Relaxed structures: Fm-3m MgO(100) on P4/nmm LaCuOSe(100)

4 cells of MgO(100) on 1 of LaCuOSe(100), with [001] along [010]; the film is strained by +4.5% and −3.4% in the plane and +0.1% along its normal. The learned potential PET-MAD placed the film on the substrate, for up to three pairs of terminations. DFT then relaxed up to 6 Å on each side of the interface, with the rest of the substrate held and the rest of the film rigid, and the same atoms of each slab alone.

The interface (9 Cu, 9 La, 36 Mg, 45 O and 9 Se atoms), relaxed in r2SCAN+rVV10:
108
Lattice="4.0426 0 0 0 8.7482 0 0 0 50.4" pbc="T T F"
Se 2.026 7.376 7.409
O 0.002 3.959 7.473
La 2.023 2.94 7.652
Cu 0.007 8.452 8.002
La 0.001 5.516 9.339
O 2.022 4.322 9.439
Se 0.005 1.455 9.646
Cu 2.028 8.581 9.596
O 0.001 4.395 11.488
La 2.022 3.161 11.567
Se 2.024 7.193 11.571
Cu 0.005 8.653 11.59
Cu 2.021 0 13.552
Se 0 1.47 13.552
O 2.021 4.374 13.552
La 0 5.61 13.552
Cu 0 0 15.573
La 2.021 3.139 15.573
O 0 4.374 15.573
Se 2.021 7.278 15.573
Cu 2.021 0 17.594
Se 0 1.47 17.594
O 2.021 4.374 17.594
La 0 5.61 17.594
La 2.02 3.157 19.603
O 4.042 4.397 19.647
Se 2.025 7.235 19.569
Cu 0.006 8.717 19.61
Cu 2.016 0.041 21.429
Se 4.039 1.578 21.57
O 2.019 4.32 21.718
La 4.04 5.543 21.759
Cu 4.039 8.46 23.022
Se 2.018 7.335 23.504
La 2.018 3.111 23.66
O 4.04 4.188 23.84
O 4.038 1.87 26.13
O 2.017 3.992 26.08
Mg 4.038 4.227 26.053
Mg 2.017 6.439 26.194
O 4.038 6.333 26.283
Mg 4.038 8.481 26.283
Mg 2.017 1.818 26.442
O 2.016 8.531 26.394
Mg 2.017 4.135 28.304
O 4.038 4.104 28.297
O 2.017 6.28 28.35
Mg 4.038 6.285 28.337
O 2.016 1.962 28.402
Mg 4.038 1.954 28.389
Mg 2.016 8.455 28.417
O 4.038 8.515 28.404
O 2.016 4.125 30.449
Mg 4.038 4.126 30.447
Mg 2.016 1.95 30.476
O 4.038 1.947 30.47
Mg 2.016 6.288 30.459
O 4.038 6.296 30.455
O 2.016 8.489 30.479
Mg 4.038 8.49 30.471
O 2.016 1.935 32.56
Mg 4.037 1.935 32.56
Mg 2.016 4.122 32.56
O 4.037 4.122 32.56
O 2.016 6.309 32.56
Mg 4.037 6.309 32.56
Mg 2.016 8.496 32.56
O 4.037 8.496 32.56
Mg 2.016 1.935 34.654
O 4.037 1.935 34.654
O 2.016 4.122 34.654
Mg 4.037 4.122 34.654
Mg 2.016 6.309 34.654
O 4.037 6.309 34.654
O 2.016 8.496 34.654
Mg 4.037 8.496 34.654
O 2.016 1.935 36.748
Mg 4.037 1.935 36.748
Mg 2.016 4.122 36.748
O 4.037 4.122 36.748
O 2.016 6.309 36.748
Mg 4.037 6.309 36.748
Mg 2.016 8.496 36.748
O 4.037 8.496 36.748
Mg 2.015 1.934 38.846
O 4.036 1.933 38.829
O 2.015 4.12 38.829
Mg 4.037 4.121 38.846
Mg 2.015 6.308 38.846
O 4.036 6.307 38.829
O 2.015 8.495 38.829
Mg 4.037 8.495 38.846
O 2.014 1.931 40.919
Mg 4.036 1.936 40.938
Mg 2.014 4.123 40.938
O 4.035 4.118 40.919
O 2.014 6.305 40.919
Mg 4.036 6.31 40.938
Mg 2.014 8.498 40.938
O 4.035 8.492 40.919
Mg 2.015 1.933 43.022
O 4.036 1.931 43.04
O 2.015 4.118 43.04
Mg 4.036 4.12 43.022
Mg 2.015 6.307 43.022
O 4.036 6.305 43.04
O 2.015 8.492 43.04
Mg 4.036 8.494 43.022

The strained slab of Fm-3m MgO(100) alone (36 Mg and 36 O atoms), relaxed in r2SCAN+rVV10:
72
Lattice="4.0426 0 0 0 8.7482 0 0 0 30.24" pbc="T T F"
O 4.037 1.955 6.709
O 2.015 4.142 6.709
O 4.037 6.329 6.709
O 2.015 8.516 6.709
Mg 2.015 1.955 6.751
Mg 4.037 4.142 6.751
Mg 2.015 6.329 6.751
Mg 4.037 8.516 6.751
O 2.015 1.955 8.834
Mg 4.037 1.955 8.826
Mg 2.015 4.142 8.826
O 4.037 4.142 8.834
O 2.015 6.329 8.834
Mg 4.037 6.329 8.826
Mg 2.015 8.516 8.826
O 4.037 8.516 8.834
Mg 2.015 1.955 10.929
O 4.037 1.955 10.928
O 2.015 4.142 10.928
Mg 4.037 4.142 10.929
Mg 2.015 6.329 10.929
O 4.037 6.33 10.928
O 2.015 8.517 10.928
Mg 4.037 8.517 10.929
O 2.016 1.956 13.026
Mg 4.037 1.956 13.026
Mg 2.016 4.143 13.026
O 4.037 4.143 13.026
O 2.016 6.33 13.026
Mg 4.037 6.33 13.026
Mg 2.016 8.517 13.026
O 4.037 8.517 13.026
Mg 2.016 1.956 15.12
O 4.037 1.956 15.12
O 2.016 4.143 15.12
Mg 4.037 4.143 15.12
Mg 2.016 6.33 15.12
O 4.037 6.33 15.12
O 2.016 8.517 15.12
Mg 4.037 8.517 15.12
O 2.016 1.956 17.214
Mg 4.037 1.956 17.214
Mg 2.016 4.143 17.214
O 4.037 4.143 17.214
O 2.016 6.33 17.214
Mg 4.037 6.33 17.214
Mg 2.016 8.517 17.214
O 4.037 8.517 17.214
Mg 2.015 1.955 19.311
O 4.036 1.954 19.294
O 2.014 4.141 19.294
Mg 4.036 4.142 19.311
Mg 2.015 6.329 19.311
O 4.036 6.328 19.294
O 2.014 8.515 19.294
Mg 4.036 8.516 19.311
O 2.013 1.951 21.385
Mg 4.035 1.957 21.404
Mg 2.014 4.144 21.404
O 4.035 4.138 21.385
O 2.013 6.325 21.385
Mg 4.035 6.331 21.404
Mg 2.014 8.518 21.404
O 4.035 8.513 21.385
Mg 2.014 1.953 23.488
O 4.036 1.952 23.506
O 2.014 4.138 23.506
Mg 4.036 4.14 23.488
Mg 2.014 6.327 23.488
O 4.036 6.326 23.506
O 2.014 8.513 23.506
Mg 4.036 8.514 23.488
